Relaxed point defects in BeSi2CN2 (I-4m2)

Each is one defect in a periodic cell, named by the atoms that it adds and removes. Nearby atoms may have rearranged, and its site needn't be the most stable one. Unless it was free, the lattice is the bulk crystal's, which may come from another functional.

V in place of one Be atom (Be12C13N26Si26V, charge -1, atomic moments summing to 2.7 μB), relaxed in r2SCAN:
78
Lattice="-7.3737 1.4747 -6.1705 -1.4747 -7.3737 -6.1705 -7.3737 1.4747 6.1705" pbc="T T T"
C -7.383 -5.898 -9.237
Si -8.851 -2.955 -8.158
Si -5.911 -5.901 -8.146
N -11.776 -4.42 -7.163
N -8.845 -4.422 -7.162
N -5.9 -4.425 -7.163
N -8.853 -1.477 -7.173
Be -13.252 -4.418 -6.174
Be -10.316 -4.419 -6.174
Be -7.374 -4.438 -6.169
Be -4.432 -4.428 -6.171
Be -10.323 -1.48 -6.172
Be -7.379 -1.533 -6.166
V -7.375 1.475 -6.077
N -7.379 -5.909 -5.174
N -4.441 -5.893 -5.181
N -7.373 -2.987 -5.173
N -13.261 -2.932 -5.183
N -10.319 -2.949 -5.175
N -4.426 -2.95 -5.198
N -10.338 -0.017 -5.183
N -1.47 -5.671 -5.058
N -7.382 -0.228 -5.059
Si -5.901 -5.897 -4.196
Si -2.965 -5.906 -4.188
Si -14.731 -2.952 -4.184
Si -2.964 -2.957 -4.2
Si -11.801 -2.938 -4.2
Si -8.849 -2.947 -4.186
Si -5.889 -2.941 -4.2
Si -11.799 -0.012 -4.2
Si -8.868 0.001 -4.183
Si -5.887 0.007 -4.188
C -11.822 -4.411 -3.108
C -8.852 -4.426 -3.086
C -5.883 -4.41 -3.107
C -2.966 -4.418 -3.075
C -14.733 -1.467 -3.067
C -11.8 -1.475 -3.081
C -8.867 -1.483 -3.066
C -5.886 -1.48 -3.075
C -2.968 -1.489 -3.107
C -11.778 1.461 -3.107
C -8.843 1.474 -3.068
Si -10.353 -4.413 -2.012
Si -7.351 -4.408 -2.013
Si -4.424 -4.417 -1.974
Si -13.269 -1.471 -1.973
Si -10.331 -1.479 -1.973
Si -7.375 -1.47 -1.988
Si -4.428 -1.482 -1.975
Si -1.502 -1.491 -2.013
Si -13.247 1.464 -2.012
Si -10.315 1.476 -1.975
Si -7.376 1.474 -1.969
N -7.204 -5.893 -1.109
N -1.647 -0.006 -1.108
N -10.336 -2.955 -0.993
N -7.373 -2.947 -1.002
N -4.426 -2.949 -0.983
N -13.264 0.005 -0.993
N -10.326 0.001 -0.992
N -7.381 -0.002 -0.991
N -4.45 -0.004 -0.992
Be -8.848 -2.891 0.004
Be -5.902 -2.945 -0.001
Be -11.795 0.003 -0.001
Be -8.852 0.013 0.001
Be -5.91 -0.005 -0.004
Be -2.974 -0.007 -0.003
N -5.907 -1.475 0.995
N -8.852 -1.437 0.998
N -11.785 1.469 0.988
N -8.847 1.484 0.996
Si -7.376 -1.478 1.984
Si -10.326 1.473 1.974
Si -7.376 1.475 1.98
C -7.374 0.002 3.085

V in place of one Be atom (Be12C13N26Si26V, atomic moments summing to 2.3 μB), loosely relaxed in r2SCAN:
78
Lattice="-7.3737 1.4747 -6.1705 -1.4747 -7.3737 -6.1705 -7.3737 1.4747 6.1705" pbc="T T T"
C -7.377 -5.897 -9.256
Si -5.908 -5.902 -8.148
Si -8.846 -2.955 -8.145
N -11.775 -4.425 -7.164
N -8.846 -4.432 -7.168
N -5.899 -4.431 -7.164
N -8.856 -1.485 -7.167
V -1.482 -7.366 -6.167
Be -13.226 -4.417 -6.168
Be -10.313 -4.424 -6.172
Be -7.373 -4.44 -6.172
Be -4.43 -4.429 -6.173
Be -10.323 -1.479 -6.168
Be -7.38 -1.52 -6.178
N -7.374 -5.905 -5.177
N -4.426 -5.902 -5.172
N -7.374 -2.976 -5.181
N -4.423 -2.951 -5.196
N -13.27 -2.937 -5.178
N -10.318 -2.95 -5.176
N -10.324 -0.009 -5.176
N -1.473 -5.724 -5.073
N -7.391 -0.17 -5.081
Si -5.904 -5.906 -4.191
Si -8.847 -2.953 -4.194
Si -14.721 -2.929 -4.164
Si -11.797 -2.939 -4.202
Si -5.891 -2.946 -4.209
Si -2.958 -2.946 -4.204
Si -11.801 -0.009 -4.198
Si -5.888 -0.019 -4.165
Si -2.98 -5.86 -4.148
Si -8.877 -0.041 -4.15
C -11.825 -4.415 -3.113
C -8.85 -4.427 -3.081
C -5.873 -4.411 -3.114
C -2.957 -4.399 -3.063
C -14.733 -1.462 -3.065
C -11.8 -1.476 -3.084
C -8.864 -1.5 -3.056
C -5.888 -1.489 -3.072
C -2.957 -1.487 -3.098
C -11.797 1.457 -3.097
C -8.852 1.475 -3.092
Si -10.363 -4.398 -2.022
Si -7.335 -4.396 -2.023
Si -4.426 -4.417 -1.967
Si -13.263 -1.474 -1.965
Si -10.336 -1.477 -1.965
Si -7.374 -1.47 -1.979
Si -4.421 -1.485 -1.973
Si -1.481 -1.499 -1.998
Si -13.273 1.463 -1.994
Si -10.327 1.476 -1.982
Si -7.374 1.471 -1.981
N -7.209 -5.878 -1.094
N -1.649 -0.002 -1.1
N -10.331 -2.956 -0.991
N -7.374 -2.946 -1
N -4.425 -2.949 -0.981
N -13.263 0.001 -0.99
N -10.323 0.005 -0.995
N -7.38 0.002 -0.997
N -4.452 -0.005 -0.995
Be -8.846 -2.897 -0.004
Be -5.901 -2.947 -0.002
Be -11.793 0.002 -0.003
Be -8.851 0.014 0.001
Be -5.914 -0.002 0
Be -3.006 -0.007 -0.001
N -5.904 -1.478 0.993
N -8.851 -1.449 0.993
N -11.801 1.473 0.996
N -8.847 1.483 0.995
Si -7.376 -1.47 1.976
Si -10.324 1.469 1.972
Si -7.373 1.472 1.976
C -7.377 0.002 3.075

V in place of one Be atom (Be29C30N60Si60V, charge +3), relaxed in r2SCAN:
180
Lattice="-8.8485 8.8485 0 -10.3232 -4.4242 -6.1705 -4.4242 -10.3232 6.1705" pbc="T T T"
N -13.285 -2.955 -5.172
N -16.222 0.004 -5.176
N -13.273 -0.004 -5.177
N -16.21 2.955 -5.172
N -10.324 -2.934 -5.131
N -19.172 2.936 -5.13
Si -14.776 -2.944 -4.176
Si -17.689 -0.012 -4.191
Si -14.747 0 -4.189
Si -11.805 0.012 -4.191
Si -14.719 2.945 -4.176
Si -11.884 -5.913 -4.119
Si -11.885 -2.935 -4.119
Si -8.763 -2.935 -4.119
Si -17.61 2.934 -4.119
C -14.748 -7.375 -3.082
C -11.797 -7.387 -3.074
C -14.752 -4.424 -3.08
C -11.804 -4.424 -3.067
C -8.843 -4.424 -3.068
C -17.697 -1.477 -3.084
C -14.749 -1.471 -3.081
C -11.8 -1.461 -3.073
C -8.849 -1.461 -3.074
C -5.9 -1.47 -3.082
C -17.696 1.46 -3.074
C -14.746 1.472 -3.08
C -11.798 1.476 -3.083
C -8.85 1.475 -3.084
C -14.743 4.425 -3.08
Si -13.269 -10.297 -1.993
Si -16.225 -7.369 -1.977
Si -13.285 -7.374 -1.965
Si -10.322 -7.38 -1.961
Si -19.16 -4.418 -1.978
Si -16.228 -4.423 -1.972
Si -13.294 -4.423 -1.953
Si -10.323 -4.425 -1.954
Si -7.354 -4.424 -1.953
Si -19.168 -1.475 -1.978
Si -16.225 -1.476 -1.973
Si -13.286 -1.468 -1.962
Si -10.324 -1.471 -1.961
Si -7.364 -1.47 -1.964
Si -4.432 -1.48 -1.974
Si -16.209 1.468 -1.962
Si -13.269 1.476 -1.973
Si -10.323 1.471 -1.979
Si -7.375 1.471 -1.98
Si -13.268 4.422 -1.973
Si -10.326 4.396 -1.993
N -13.279 -11.786 -0.997
N -10.325 -8.853 -0.992
N -16.223 -8.844 -0.993
N -13.273 -8.847 -0.991
N -19.177 -5.9 -0.993
N -16.225 -5.899 -0.992
N -13.274 -5.901 -0.989
N -10.323 -5.901 -0.993
N -7.372 -5.902 -0.99
N -19.177 -2.95 -0.993
N -16.225 -2.949 -0.991
N -13.274 -2.946 -0.988
N -10.323 -2.948 -0.992
N -7.371 -2.946 -0.99
N -4.418 -2.947 -0.991
N -16.223 -0.003 -0.989
N -13.272 0.003 -0.988
N -10.323 0.001 -0.991
N -7.373 0.002 -0.991
N -4.42 0.002 -0.992
N -10.321 2.945 -0.993
N -7.372 2.944 -0.994
N -13.27 2.951 -0.991
N -10.315 5.887 -0.997
Be -14.749 -11.688 -0.056
Be -8.846 5.788 -0.058
Be -11.785 -11.785 0
Be -8.85 -8.85 0
Be -17.697 -8.849 0
Be -14.751 -8.837 -0.001
Be -11.796 -8.849 0.003
Be -17.686 -5.903 0.002
Be -14.754 -5.905 0.001
Be -11.798 -5.907 0.003
Be -8.845 -5.901 0.003
Be -5.895 -5.895 0
Be -11.799 -2.951 0
Be -2.961 -2.961 0
Be -17.697 -2.947 -0.002
Be -14.755 -2.95 -0.002
Be -8.844 -2.949 0.004
Be -5.897 -2.949 0.006
Be -14.75 0.003 -0.002
Be -11.797 0.004 -0.003
Be -8.847 0.001 0
Be -5.911 0.003 0.007
V 0.001 0 0
Be -8.846 2.937 -0.007
Be -5.899 2.949 0
Be -11.797 2.952 -0.005
Be -2.964 2.964 0
Be -5.885 5.885 0.001
Be -20.535 -5.899 0.058
Be -3.061 0.001 0.058
N -14.748 -10.329 0.994
N -11.799 -10.329 0.993
N -17.693 -7.375 0.994
N -14.748 -7.376 0.993
N -11.798 -7.377 0.992
N -8.851 -7.375 0.99
N -20.635 -4.431 0.998
N -17.695 -4.425 0.992
N -14.75 -4.425 0.989
N -11.795 -4.425 0.988
N -8.845 -4.424 0.989
N -5.898 -4.421 0.992
N -17.701 -1.476 0.993
N -14.75 -1.474 0.994
N -11.797 -1.475 0.993
N -8.848 -1.475 0.991
N -5.904 -1.472 0.994
N -2.961 -1.467 0.997
N -14.75 1.477 0.99
N -11.794 1.477 0.99
N -8.847 1.475 0.992
N -5.904 1.476 0.995
N -11.796 4.431 0.992
N -8.847 4.429 0.993
Si -13.266 -10.312 1.979
Si -10.323 -10.32 1.979
Si -16.218 -7.377 1.977
Si -13.271 -7.38 1.972
Si -10.324 -7.377 1.974
Si -7.38 -7.361 1.963
Si -19.146 -4.421 1.994
Si -16.222 -4.437 1.966
Si -13.272 -4.446 1.954
Si -10.316 -4.437 1.963
Si -7.372 -4.421 1.974
Si -4.427 -4.419 1.973
Si -16.228 -1.474 1.961
Si -13.273 -1.475 1.954
Si -10.319 -1.475 1.962
Si -7.378 -1.475 1.979
Si -4.453 -1.478 1.994
Si -13.273 1.495 1.954
Si -10.318 1.485 1.964
Si -7.378 1.474 1.981
Si -10.328 4.417 1.975
C -10.325 -8.848 3.085
C -7.389 -8.847 3.074
C -16.224 -5.9 3.082
C -13.272 -5.904 3.08
C -10.32 -5.9 3.081
C -7.376 -5.897 3.081
C -4.423 -5.895 3.08
C -13.272 -2.956 3.068
C -10.309 -2.951 3.074
C -16.236 -2.949 3.074
C -7.373 -2.949 3.084
C -13.273 0.006 3.069
C -10.309 -0.001 3.074
C -7.374 -0.001 3.085
C -10.319 2.949 3.083
Si -5.914 -8.762 4.119
Si -14.762 -3.036 4.12
Si -11.783 -3.036 4.12
Si -11.783 0.086 4.12
Si -8.861 -8.841 4.192
Si -11.793 -5.927 4.176
Si -8.848 -5.899 4.189
Si -5.904 -5.871 4.177
Si -8.837 -2.957 4.192
N -5.913 -10.323 5.131
N -11.782 -1.474 5.13
N -8.845 -7.373 5.177
N -5.893 -7.362 5.173
N -11.804 -4.436 5.173
N -8.852 -4.425 5.177

V in place of one Be atom (Be29C30N60Si60V, charge +1, atomic moments summing to 1.8 μB), loosely relaxed in r2SCAN:
180
Lattice="-8.8485 8.8485 0 -10.3232 -4.4242 -6.1705 -4.4242 -10.3232 6.1705" pbc="T T T"
N -13.273 -2.947 -5.168
N -16.222 0.001 -5.172
N -13.273 -0.001 -5.172
N -16.221 2.948 -5.169
N -10.325 -2.82 -5.088
N -19.17 2.82 -5.089
Si -14.756 -2.946 -4.182
Si -17.692 -0.01 -4.183
Si -14.747 0 -4.185
Si -11.803 0.01 -4.182
Si -14.738 2.946 -4.184
Si -11.833 -5.929 -4.14
Si -11.835 -2.918 -4.137
Si -8.814 -2.92 -4.139
Si -17.66 2.918 -4.138
C -14.745 -7.375 -3.084
C -11.805 -7.395 -3.058
C -14.745 -4.424 -3.082
C -11.796 -4.424 -3.078
C -8.849 -4.425 -3.079
C -17.697 -1.48 -3.078
C -14.749 -1.473 -3.077
C -11.808 -1.453 -3.054
C -8.843 -1.454 -3.057
C -5.904 -1.474 -3.087
C -17.687 1.453 -3.056
C -14.746 1.474 -3.078
C -11.799 1.48 -3.079
C -8.85 1.48 -3.082
C -14.747 4.424 -3.083
Si -13.274 -10.318 -1.983
Si -16.222 -7.374 -1.982
Si -13.282 -7.381 -1.964
Si -10.323 -7.384 -1.961
Si -19.162 -4.425 -1.986
Si -16.221 -4.426 -1.977
Si -13.278 -4.424 -1.967
Si -10.323 -4.425 -1.967
Si -7.366 -4.425 -1.968
Si -19.172 -1.479 -1.977
Si -16.223 -1.479 -1.971
Si -13.284 -1.466 -1.959
Si -10.324 -1.465 -1.96
Si -7.365 -1.466 -1.964
Si -4.432 -1.476 -1.984
Si -16.211 1.465 -1.96
Si -13.272 1.478 -1.972
Si -10.323 1.478 -1.977
Si -7.373 1.478 -1.981
Si -13.271 4.425 -1.978
Si -10.323 4.417 -1.986
N -13.274 -11.801 -1.001
N -13.28 -8.855 -0.987
N -10.327 -8.858 -0.987
N -16.225 -8.848 -0.996
N -19.154 -5.903 -1.002
N -16.221 -5.902 -0.995
N -13.275 -5.901 -0.991
N -10.324 -5.901 -0.992
N -7.369 -5.9 -0.99
N -19.176 -2.956 -0.996
N -16.225 -2.954 -0.99
N -13.275 -2.949 -0.988
N -10.322 -2.948 -0.99
N -7.368 -2.948 -0.991
N -4.42 -2.947 -0.996
N -16.219 -0.007 -0.982
N -13.276 0.008 -0.982
N -10.322 0.009 -0.985
N -7.369 0.009 -0.989
N -4.441 0.002 -1
N -13.269 2.954 -0.992
N -10.32 2.952 -0.993
N -7.37 2.951 -0.997
N -10.322 5.9 -1.001
Be -11.798 -11.797 -0.001
Be -14.75 -11.74 -0.005
Be -11.803 -8.855 0.003
Be -8.852 -8.852 0
Be -17.698 -8.85 0
Be -14.753 -8.843 0.003
Be -20.588 -5.902 0.005
Be -17.691 -5.905 -0.003
Be -14.751 -5.903 0
Be -11.802 -5.904 -0.001
Be -8.846 -5.899 -0.004
Be -5.893 -5.893 0
Be -17.703 -2.955 -0.003
Be -14.752 -2.953 0.001
Be -11.799 -2.951 0
Be -2.95 -2.951 -0.001
Be -8.841 -2.95 -0.002
Be -5.892 -2.947 0.001
Be -14.748 0.002 0.004
Be -11.798 0.007 0.002
Be -8.842 0.006 0
Be -5.903 0.005 0.002
Be -3.007 0.002 0.006
Be -8.843 2.945 -0.003
Be -11.795 2.956 -0.001
Be -5.897 2.951 0
Be -2.955 2.954 0.001
Be -8.846 5.841 -0.006
Be -5.894 5.894 0
N -14.751 -10.306 1.002
N -11.804 -10.328 0.996
N -17.696 -7.376 0.996
N -14.75 -7.373 0.994
N -11.802 -7.377 0.99
N -8.855 -7.371 0.982
N -20.649 -4.424 1
N -17.703 -4.431 0.987
N -14.749 -4.427 0.991
N -11.797 -4.427 0.988
N -8.84 -4.428 0.982
N -5.894 -4.421 0.992
N -17.706 -1.479 0.987
N -14.749 -1.476 0.993
N -11.797 -1.474 0.99
N -8.839 -1.474 0.985
N -5.896 -1.472 0.993
N -2.948 -1.476 1
N -14.748 1.479 0.991
N -11.796 1.48 0.992
N -8.839 1.479 0.988
N -5.897 1.478 0.997
N -11.795 4.428 0.996
N -8.846 4.407 1
Si -13.273 -10.314 1.986
Si -10.327 -10.324 1.977
Si -16.222 -7.374 1.981
Si -13.274 -7.373 1.977
Si -10.327 -7.375 1.972
Si -7.383 -7.363 1.961
Si -19.167 -4.425 1.982
Si -16.23 -4.434 1.964
Si -13.272 -4.43 1.968
Si -10.313 -4.435 1.96
Si -7.369 -4.424 1.973
Si -4.424 -4.423 1.978
Si -16.232 -1.475 1.961
Si -13.273 -1.475 1.967
Si -10.313 -1.476 1.96
Si -7.37 -1.475 1.977
Si -4.431 -1.475 1.985
Si -13.273 1.482 1.969
Si -10.314 1.483 1.964
Si -7.37 1.475 1.981
Si -10.324 4.416 1.984
C -10.329 -8.849 3.079
C -7.396 -8.839 3.056
C -16.223 -5.897 3.084
C -13.272 -5.897 3.081
C -10.321 -5.901 3.077
C -7.375 -5.898 3.079
C -4.425 -5.899 3.083
C -16.243 -2.957 3.058
C -10.301 -2.96 3.054
C -7.368 -2.951 3.079
C -13.272 -2.948 3.079
C -13.273 -0.001 3.079
C -10.302 0.006 3.057
C -7.368 -0.002 3.082
C -10.323 2.944 3.086
Si -5.931 -8.811 4.139
Si -14.777 -2.985 4.14
Si -11.766 -2.987 4.137
Si -11.768 0.034 4.138
Si -8.859 -8.844 4.183
Si -11.793 -5.907 4.182
Si -8.848 -5.899 4.186
Si -5.903 -5.891 4.184
Si -8.838 -2.955 4.182
N -6.029 -10.322 5.089
N -11.667 -1.477 5.088
N -8.848 -7.374 5.173
N -5.902 -7.373 5.17
N -11.793 -4.425 5.168
N -8.849 -4.425 5.173
V -4.423 -10.323 6.17

V in place of one Be atom (Be29C30N60Si60V, charge +2, atomic moments summing to 0.9 μB), relaxed in r2SCAN:
180
Lattice="-8.8485 8.8485 0 -10.3232 -4.4242 -6.1705 -4.4242 -10.3232 6.1705" pbc="T T T"
N -13.277 -2.954 -5.17
N -16.222 0.004 -5.175
N -13.273 -0.004 -5.175
N -16.218 2.954 -5.17
N -10.325 -2.903 -5.09
N -19.171 2.904 -5.089
Si -14.764 -2.945 -4.179
Si -17.691 -0.009 -4.187
Si -14.747 0 -4.187
Si -11.805 0.008 -4.186
Si -14.73 2.946 -4.18
Si -11.861 -5.919 -4.122
Si -11.862 -2.928 -4.122
Si -8.787 -2.929 -4.122
Si -17.634 2.928 -4.122
C -14.747 -7.375 -3.081
C -11.803 -7.391 -3.062
C -14.749 -4.424 -3.08
C -11.805 -4.424 -3.064
C -8.842 -4.424 -3.065
C -17.698 -1.478 -3.082
C -14.749 -1.472 -3.079
C -11.805 -1.457 -3.06
C -8.844 -1.457 -3.062
C -5.901 -1.472 -3.084
C -17.691 1.456 -3.062
C -14.746 1.473 -3.079
C -11.798 1.477 -3.082
C -8.85 1.476 -3.083
C -14.745 4.425 -3.081
Si -13.272 -10.308 -1.989
Si -16.225 -7.373 -1.979
Si -13.285 -7.379 -1.962
Si -10.323 -7.382 -1.96
Si -19.164 -4.421 -1.985
Si -16.227 -4.425 -1.975
Si -13.289 -4.424 -1.956
Si -10.323 -4.425 -1.956
Si -7.357 -4.424 -1.957
Si -19.171 -1.477 -1.978
Si -16.225 -1.477 -1.973
Si -13.285 -1.466 -1.959
Si -10.324 -1.468 -1.959
Si -7.363 -1.467 -1.962
Si -4.429 -1.478 -1.981
Si -16.21 1.466 -1.96
Si -13.27 1.478 -1.973
Si -10.323 1.475 -1.977
Si -7.373 1.475 -1.98
Si -13.268 4.424 -1.976
Si -10.325 4.408 -1.991
N -13.28 -11.796 -1
N -13.278 -8.854 -0.988
N -10.327 -8.857 -0.989
N -16.225 -8.848 -0.994
N -19.176 -5.901 -0.999
N -16.226 -5.901 -0.994
N -13.277 -5.903 -0.987
N -10.324 -5.902 -0.991
N -7.369 -5.901 -0.989
N -19.18 -2.954 -0.995
N -16.227 -2.952 -0.992
N -13.277 -2.947 -0.986
N -10.322 -2.948 -0.989
N -7.367 -2.945 -0.989
N -4.417 -2.946 -0.994
N -16.221 -0.006 -0.985
N -13.275 0.007 -0.984
N -10.322 0.006 -0.988
N -7.367 0.007 -0.989
N -4.42 0.002 -0.997
N -13.269 2.954 -0.992
N -10.32 2.951 -0.994
N -7.371 2.95 -0.996
N -10.316 5.896 -1
Be -11.793 -11.793 0
Be -14.75 -11.721 -0.033
Be -17.699 -8.85 0
Be -11.8 -8.854 0.004
Be -8.852 -8.852 0
Be -14.753 -8.844 0.002
Be -20.569 -5.901 0.032
Be -17.693 -5.905 -0.002
Be -14.755 -5.906 0
Be -11.8 -5.907 0.001
Be -8.845 -5.901 -0.001
Be -5.894 -5.894 0
Be -17.702 -2.951 -0.004
Be -14.755 -2.952 -0.002
Be -11.799 -2.951 0
Be -2.954 -2.954 0
Be -8.841 -2.949 0.001
Be -5.893 -2.947 0.004
Be -14.75 0.003 0
Be -11.797 0.007 -0.002
Be -8.843 0.005 0
Be -5.904 0.005 0.005
Be -3.027 0.002 0.034
V 0 -0.001 -0.001
Be -8.844 2.945 -0.006
Be -11.796 2.955 -0.005
Be -5.897 2.951 0
Be -2.958 2.957 0
Be -8.846 5.822 -0.034
Be -5.891 5.891 0
N -14.75 -10.328 0.998
N -11.803 -10.331 0.995
N -17.696 -7.376 0.994
N -14.75 -7.378 0.993
N -11.8 -7.378 0.991
N -8.854 -7.373 0.985
N -20.645 -4.431 0.999
N -17.702 -4.429 0.987
N -14.752 -4.428 0.987
N -11.795 -4.428 0.985
N -8.842 -4.426 0.984
N -5.895 -4.42 0.992
N -17.705 -1.478 0.989
N -14.751 -1.475 0.991
N -11.796 -1.474 0.989
N -8.843 -1.473 0.987
N -5.898 -1.471 0.994
N -2.952 -1.468 0.999
N -14.75 1.48 0.988
N -11.794 1.482 0.988
N -8.842 1.481 0.988
N -5.899 1.478 0.996
N -11.795 4.432 0.993
N -8.846 4.428 0.996
Si -13.27 -10.316 1.984
Si -10.326 -10.323 1.977
Si -16.221 -7.377 1.978
Si -13.273 -7.378 1.974
Si -10.325 -7.377 1.972
Si -7.382 -7.361 1.959
Si -19.157 -4.423 1.988
Si -16.228 -4.436 1.962
Si -13.273 -4.441 1.955
Si -10.314 -4.437 1.958
Si -7.371 -4.422 1.972
Si -4.424 -4.42 1.975
Si -16.231 -1.474 1.959
Si -13.273 -1.475 1.956
Si -10.316 -1.475 1.958
Si -7.373 -1.475 1.977
Si -4.441 -1.476 1.991
Si -13.273 1.491 1.956
Si -10.315 1.486 1.961
Si -7.373 1.475 1.979
Si -10.327 4.419 1.98
C -10.326 -8.849 3.082
C -7.393 -8.842 3.061
C -16.223 -5.899 3.081
C -13.272 -5.901 3.079
C -10.321 -5.9 3.078
C -7.375 -5.897 3.079
C -4.424 -5.896 3.08
C -16.24 -2.954 3.061
C -13.273 -2.956 3.064
C -10.305 -2.956 3.06
C -7.372 -2.949 3.081
C -13.273 0.007 3.065
C -10.306 0.004 3.061
C -7.372 -0.001 3.082
C -10.321 2.948 3.083
Si -5.921 -8.785 4.121
Si -14.768 -3.012 4.122
Si -11.776 -3.013 4.121
Si -11.777 0.061 4.121
Si -8.857 -8.842 4.186
Si -11.794 -5.916 4.178
Si -8.848 -5.899 4.187
Si -5.903 -5.881 4.179
Si -8.84 -2.956 4.185
N -5.945 -10.323 5.089
N -11.751 -1.476 5.089
N -8.845 -7.373 5.174
N -5.895 -7.37 5.17
N -11.802 -4.428 5.17
N -8.852 -4.425 5.174
